Relaxed crystal structures

RbMoF3 (I4/mmm), relaxed in PBE:
{"group": "I4/mmm", "cell": {"a": 6.219, "c": 9.947}, "sites": [["Rb", "4d", 0, 0.5, 0.25], ["Mo", "2a", 0, 0, 0], ["Mo", "2b", 0, 0, 0.5], ["F", "4e", 0, 0, 0.2084], ["F", "8h", 0.2374, 0.2374, 0]]}

MoF3 (Pm-3m), relaxed in PBE:
{"group": "Pm-3m", "cell": {"a": 4.099}, "sites": [["Mo", "1a", 0, 0, 0], ["F", "3d", 0.5, 0, 0]]}

HgMoF3 (Pm-3m), relaxed in PBE:
{"group": "Pm-3m", "cell": {"a": 4.26}, "sites": [["Hg", "1a", 0, 0, 0], ["Mo", "1b", 0.5, 0.5, 0.5], ["F", "3c", 0, 0.5, 0.5]]}

Rb2AgMoF6 (Fm-3m), relaxed in PBE:
{"group": "Fm-3m", "cell": {"a": 9.02}, "sites": [["Rb", "8c", 0.25, 0.25, 0.25], ["Ag", "4a", 0, 0, 0], ["Mo", "4b", 0.5, 0.5, 0.5], ["F", "24e", 0.2706, 0, 0]]}

Hg2WMoF6 (Fm-3m), relaxed in PBE:
{"group": "Fm-3m", "cell": {"a": 8.523}, "sites": [["Hg", "8c", 0.25, 0.25, 0.25], ["W", "4a", 0, 0, 0], ["Mo", "4b", 0.5, 0.5, 0.5], ["F", "24e", 0.2488, 0, 0]]}
